Relaxed structures from a DFT study of trisilylamine adsorbed on amorphous SiO2 with 4.1 OH per nm²

They can include metastable forms and reference structures, such as a clean host or a free molecule. Learned potentials proposed many of the starting structures, and made any amorphous part.

A slab (H21NO60Si32), relaxed in r2SCAN+rVV10 with the first 34 atoms held:
114
Lattice="12.0481 0 0 -0.1842 12.0409 0 0 0 32" pbc="T T F"
H 6.495 8.504 5
H 1.397 2.37 5.221
H 5.891 4.253 5.189
H 11.44 11.547 5.236
O 0.269 11.591 5.618
O 0.771 2.226 5.933
O 8.161 3.645 6.092
H 10.633 4.226 6.212
Si 6.606 3.958 6.436
Si 6.571 8.685 6.449
Si 0.771 0.764 6.654
O 7.192 10.182 6.744
H 2.94 4.14 6.884
Si 9.444 3.98 7.027
O 5.941 2.668 7.147
O 7.549 7.546 7.092
O 5.076 8.57 7.086
O 2.237 0.405 7.21
O 6.488 5.182 7.481
O 9.145 0.083 7.704
O 11.695 0.874 7.784
O 9.067 5.368 7.81
O 3.884 10.753 7.875
O 9.703 2.679 7.951
Si 7.654 6.183 7.968
Si 7.948 10.878 8
Si 3.326 0.06 8.346
Si 10.2 1.178 8.301
Si 4.285 9.267 8.312
O 8.806 9.659 8.647
O 2.967 8.441 8.835
O 6.863 11.426 9.101
O 5.329 9.28 9.562
O 2.308 11.819 9.685
Si 3.014 4.293 8.329
O 2.998 5.888 8.464
O 4.471 1.166 8.661
Si 5.368 2.517 8.673
O 4.385 3.75 8.988
O 1.806 3.58 9.146
O 7.317 6.416 9.535
Si 2.849 7.021 9.573
O 6.523 2.628 9.826
O 10.354 1.089 9.9
Si 9.194 9.465 10.214
O 1.409 6.793 10.29
O 11.727 3.272 10.549
O 10.685 9.979 10.489
O 4.137 7.032 10.568
Si 1.294 3.303 10.659
O 8.996 7.952 10.714
Si 7.109 11.488 10.706
O 9.049 3.178 10.771
Si 10.454 2.355 10.913
Si 4.961 8.403 10.912
O 7.972 0.859 11.024
Si 7.618 2.43 11.014
Si 7.649 7.077 10.966
Si 2.009 0.278 11.14
O 8.181 10.359 11.104
O 1.945 1.912 11.218
O 0.331 11.781 11.353
O 6.406 7.999 11.49
O 1.69 4.566 11.632
Si 1.176 6.115 11.75
O 5.868 11.331 11.733
Si 11.448 10.552 11.791
O 3.968 9.255 11.856
O 7.92 6.039 12.169
O 11.707 6.136 12.341
O 0.274 9.299 12.315
O 2.754 11.615 12.269
O 10.727 1.81 12.401
O 7.181 2.741 12.543
H 4.272 5.419 12.609
O 1.964 7.149 12.738
H 4.322 3.008 12.854
O 10.405 11.183 12.883
Si 3.365 10.274 12.961
Si 1.175 8.444 13.364
Si 5.95 11.28 13.386
Si 10.334 0.662 13.46
H 8.003 10.401 13.522
Si 4.351 4.303 13.577
Si 8.217 6.457 13.729
O 9.676 7.206 13.733
O 8.77 0.853 13.793
Si 11.167 6.616 13.821
Si 7.443 1.816 13.885
O 2.282 9.49 13.89
O 7.114 10.245 13.864
O 4.563 10.692 13.941
O 6.25 0.728 13.968
H 0.624 3.392 14.046
H 6.996 8.325 14.132
H 2.384 1.784 14.25
H 5.614 4.461 14.333
O 7.079 7.387 14.364
O 0.115 7.78 14.4
O 8.354 5.115 14.637
O 11.293 0.931 14.739
N 3.026 4.316 14.71
H 11.694 4.592 14.679
Si 1.863 3.047 14.815
O 11.084 5.332 14.821
H 9.274 4.962 14.921
H 7.626 3.662 15.083
O 7.462 2.705 15.206
H 3.672 6.785 15.309
H 11.194 0.384 15.52
Si 3.018 5.591 15.898
H 1.446 2.873 16.229
H 1.612 5.909 16.252
H 3.742 5.197 17.131

A slab (H21NO60Si32), relaxed in r2SCAN+rVV10 with the first 34 atoms held:
114
Lattice="12.0481 0 0 -0.1842 12.0409 0 0 0 32" pbc="T T F"
H 6.495 8.504 5
H 1.397 2.37 5.221
H 5.891 4.253 5.189
H 11.44 11.547 5.236
O 0.269 11.591 5.618
O 0.771 2.226 5.933
O 8.161 3.645 6.092
H 10.633 4.226 6.212
Si 6.606 3.958 6.436
Si 6.571 8.685 6.449
Si 0.771 0.764 6.654
O 7.192 10.182 6.744
H 2.94 4.14 6.884
Si 9.444 3.98 7.027
O 5.941 2.668 7.147
O 7.549 7.546 7.092
O 5.076 8.57 7.086
O 2.237 0.405 7.21
O 6.488 5.182 7.481
O 9.145 0.083 7.704
O 11.695 0.874 7.784
O 9.067 5.368 7.81
O 3.884 10.753 7.875
O 9.703 2.679 7.951
Si 7.654 6.183 7.968
Si 7.948 10.878 8
Si 3.326 0.06 8.346
Si 10.2 1.178 8.301
Si 4.285 9.267 8.312
O 8.806 9.659 8.647
O 2.967 8.441 8.835
O 6.863 11.426 9.101
O 5.329 9.28 9.562
O 2.308 11.819 9.685
Si 3.014 4.292 8.329
O 2.998 5.888 8.464
O 4.471 1.166 8.661
Si 5.368 2.517 8.673
O 4.385 3.75 8.989
O 1.806 3.579 9.146
O 7.316 6.417 9.535
Si 2.849 7.021 9.573
O 6.522 2.629 9.827
O 10.354 1.088 9.9
Si 9.194 9.465 10.214
O 1.41 6.794 10.291
O 11.727 3.272 10.549
O 10.685 9.979 10.489
O 4.138 7.033 10.568
Si 1.294 3.302 10.659
O 8.995 7.952 10.714
Si 7.108 11.488 10.706
O 9.049 3.177 10.771
Si 10.453 2.354 10.913
Si 4.961 8.403 10.912
O 7.972 0.858 11.024
Si 7.618 2.43 11.015
Si 7.649 7.077 10.966
Si 2.009 0.278 11.14
O 8.181 10.359 11.105
O 1.945 1.912 11.218
O 0.331 11.78 11.352
O 6.406 8 11.491
O 1.69 4.565 11.632
O 5.868 11.331 11.733
Si 1.176 6.115 11.75
Si 11.449 10.551 11.79
O 3.968 9.255 11.855
O 7.92 6.038 12.168
O 11.707 6.137 12.34
O 0.276 9.298 12.313
O 2.754 11.615 12.269
O 10.727 1.808 12.401
O 7.182 2.739 12.544
H 4.281 5.396 12.582
O 1.964 7.147 12.74
H 4.317 2.987 12.845
O 10.407 11.181 12.884
Si 3.365 10.273 12.962
Si 1.175 8.444 13.364
Si 5.95 11.279 13.386
Si 10.334 0.66 13.46
H 8.001 10.394 13.513
Si 4.357 4.286 13.558
Si 8.217 6.455 13.728
O 9.675 7.204 13.733
O 8.77 0.85 13.791
Si 11.167 6.616 13.82
Si 7.444 1.814 13.886
O 2.281 9.489 13.89
O 7.114 10.243 13.862
O 4.563 10.692 13.941
O 6.25 0.727 13.969
H 0.632 3.389 14.035
H 6.995 8.322 14.133
H 2.387 1.779 14.266
H 5.622 4.442 14.31
O 7.079 7.385 14.365
O 0.113 7.781 14.399
O 8.356 5.112 14.636
O 11.292 0.932 14.74
N 3.036 4.314 14.694
H 11.694 4.59 14.673
Si 1.868 3.051 14.812
O 11.087 5.331 14.819
H 9.275 4.961 14.921
H 7.63 3.658 15.087
O 7.465 2.701 15.208
H 3.735 6.767 15.292
H 11.193 0.385 15.521
Si 3.043 5.592 15.878
H 1.446 2.898 16.227
H 1.642 5.948 16.215
H 3.74 5.183 17.122

A slab (H21NO60Si32), relaxed in r2SCAN+rVV10 with the first 34 atoms held:
114
Lattice="12.0481 0 0 -0.1842 12.0409 0 0 0 32" pbc="T T F"
H 6.495 8.504 5
H 1.397 2.37 5.221
H 5.891 4.253 5.189
H 11.44 11.547 5.236
O 0.269 11.591 5.618
O 0.771 2.226 5.933
O 8.161 3.645 6.092
H 10.633 4.226 6.212
Si 6.606 3.958 6.436
Si 6.571 8.685 6.449
Si 0.771 0.764 6.654
O 7.192 10.182 6.744
H 2.94 4.14 6.884
Si 9.444 3.98 7.027
O 5.941 2.668 7.147
O 7.549 7.546 7.092
O 5.076 8.57 7.086
O 2.237 0.405 7.21
O 6.488 5.182 7.481
O 9.145 0.083 7.704
O 11.695 0.874 7.784
O 9.067 5.368 7.81
O 3.884 10.753 7.875
O 9.703 2.679 7.951
Si 7.654 6.183 7.968
Si 7.948 10.878 8
Si 3.326 0.06 8.346
Si 10.2 1.178 8.301
Si 4.285 9.267 8.312
O 8.806 9.659 8.647
O 2.967 8.441 8.835
O 6.863 11.426 9.101
O 5.329 9.28 9.562
O 2.308 11.819 9.685
Si 3.01 4.291 8.329
O 3.001 5.886 8.463
O 4.471 1.164 8.66
Si 5.365 2.516 8.669
O 4.38 3.746 8.988
O 1.8 3.578 9.143
O 7.321 6.42 9.536
Si 2.847 7.02 9.57
O 6.529 2.626 9.807
O 10.356 1.1 9.902
Si 9.195 9.473 10.216
O 1.399 6.798 10.273
O 10.68 9.999 10.505
O 11.737 3.275 10.573
O 4.131 7.028 10.575
Si 1.306 3.309 10.666
O 8.998 7.961 10.716
Si 7.106 11.494 10.704
O 9.043 3.184 10.776
Si 10.451 2.365 10.919
Si 4.959 8.399 10.91
O 7.967 0.864 11.029
Si 7.609 2.437 11.008
Si 7.654 7.081 10.967
Si 2.012 0.279 11.141
O 8.177 10.363 11.105
O 1.965 1.913 11.212
O 0.335 11.784 11.383
O 6.404 7.994 11.492
O 1.723 4.582 11.616
Si 1.188 6.122 11.738
O 5.863 11.33 11.726
O 3.965 9.258 11.847
Si 11.426 10.571 11.818
O 7.94 6.045 12.167
O 2.765 11.623 12.271
O 10.705 1.821 12.41
O 11.733 6.12 12.357
O 0.226 9.311 12.37
O 7.126 2.756 12.518
O 1.974 7.178 12.704
O 10.365 11.213 12.891
Si 3.369 10.274 12.958
Si 1.176 8.447 13.368
Si 5.948 11.281 13.379
Si 10.282 0.69 13.472
H 8.002 10.399 13.456
H 0.863 2.788 13.573
Si 8.258 6.444 13.725
O 9.722 7.17 13.738
O 8.726 0.924 13.806
Si 11.212 6.58 13.849
Si 7.371 1.852 13.874
O 2.281 9.498 13.885
O 7.133 10.267 13.854
O 4.572 10.673 13.94
O 6.209 0.733 13.953
H 7.038 8.315 14.135
H 3.099 3.424 14.241
O 7.135 7.382 14.378
O 0.164 7.743 14.427
O 8.38 5.088 14.617
Si 1.84 2.77 14.677
O 11.22 0.936 14.776
H 9.292 4.92 14.915
O 11.112 5.31 14.852
H 2.113 1.375 15.093
H 7.564 3.696 15.065
H 11.872 4.76 15.132
O 7.304 2.76 15.181
H 2.513 5.874 15.277
H 11.169 0.311 15.502
N 1.21 3.718 16.019
Si 2.163 5.114 16.5
H 10.8 3.177 16.916
Si 0.185 2.974 17.229
H 3.402 4.714 17.208
H 0.464 1.52 17.311
H 1.328 5.956 17.388
H 0.489 3.603 18.537

A slab (H21NO60Si32), relaxed in r2SCAN+rVV10 with the first 34 atoms held:
114
Lattice="12.0481 0 0 -0.1842 12.0409 0 0 0 32" pbc="T T F"
H 6.495 8.504 5
H 1.397 2.37 5.221
H 5.891 4.253 5.189
H 11.44 11.547 5.236
O 0.269 11.591 5.618
O 0.771 2.226 5.933
O 8.161 3.645 6.092
H 10.633 4.226 6.212
Si 6.606 3.958 6.436
Si 6.571 8.685 6.449
Si 0.771 0.764 6.654
O 7.192 10.182 6.744
H 2.94 4.14 6.884
Si 9.444 3.98 7.027
O 5.941 2.668 7.147
O 7.549 7.546 7.092
O 5.076 8.57 7.086
O 2.237 0.405 7.21
O 6.488 5.182 7.481
O 9.145 0.083 7.704
O 11.695 0.874 7.784
O 9.067 5.368 7.81
O 3.884 10.753 7.875
O 9.703 2.679 7.951
Si 7.654 6.183 7.968
Si 7.948 10.878 8
Si 3.326 0.06 8.346
Si 10.2 1.178 8.301
Si 4.285 9.267 8.312
O 8.806 9.659 8.647
O 2.967 8.441 8.835
O 6.863 11.426 9.101
O 5.329 9.28 9.562
O 2.308 11.819 9.685
Si 3.005 4.291 8.33
O 2.977 5.885 8.481
O 4.471 1.167 8.662
Si 5.365 2.519 8.673
O 4.379 3.751 8.987
O 1.796 3.568 9.136
O 7.314 6.419 9.534
Si 2.839 7.027 9.584
O 6.519 2.635 9.828
O 10.356 1.093 9.9
Si 9.196 9.466 10.214
O 1.403 6.818 10.314
O 10.689 9.976 10.485
O 11.727 3.276 10.562
O 4.132 7.036 10.575
Si 1.295 3.305 10.656
O 8.993 7.954 10.715
Si 7.111 11.49 10.705
O 9.048 3.179 10.779
Si 10.454 2.355 10.919
Si 4.958 8.406 10.913
O 7.972 0.862 11.016
Si 7.615 2.432 11.015
Si 7.646 7.078 10.965
Si 2.012 0.283 11.138
O 8.187 10.363 11.104
O 1.951 1.915 11.207
O 0.335 11.781 11.353
O 6.404 8 11.493
O 1.71 4.577 11.609
O 5.875 11.333 11.738
Si 1.188 6.117 11.767
Si 11.457 10.546 11.784
O 3.967 9.265 11.852
O 7.917 6.034 12.162
O 0.291 9.293 12.298
O 2.761 11.63 12.272
O 10.725 1.797 12.401
O 11.73 6.12 12.389
O 7.172 2.732 12.545
H 4.321 5.266 12.566
O 1.98 7.151 12.757
H 4.167 2.867 12.921
O 10.415 11.168 12.883
Si 3.37 10.286 12.96
Si 1.188 8.455 13.361
Si 5.958 11.278 13.391
Si 10.335 0.646 13.457
H 8.007 10.394 13.521
H 0.933 2.941 13.63
Si 4.286 4.191 13.584
Si 8.228 6.446 13.719
O 9.687 7.189 13.716
O 8.767 0.829 13.775
Si 7.45 1.805 13.884
Si 11.185 6.632 13.855
O 2.286 9.505 13.89
O 7.119 10.237 13.865
O 4.569 10.691 13.943
O 6.253 0.723 13.98
H 7.005 8.312 14.13
H 5.535 4.266 14.373
O 7.096 7.376 14.366
O 0.124 7.813 14.408
O 8.367 5.099 14.621
O 11.28 0.912 14.748
N 2.931 4.353 14.673
Si 1.771 3.08 14.839
H 9.272 4.962 14.949
O 11.076 5.399 14.912
H 7.653 3.649 15.076
H 2.386 1.772 15.167
O 7.5 2.691 15.206
H 11.845 4.944 15.271
H 3.87 6.716 15.273
H 11.196 0.334 15.508
Si 3.028 5.635 15.841
H 0.876 3.486 15.966
H 1.665 6.156 16.12
H 3.614 5.181 17.127
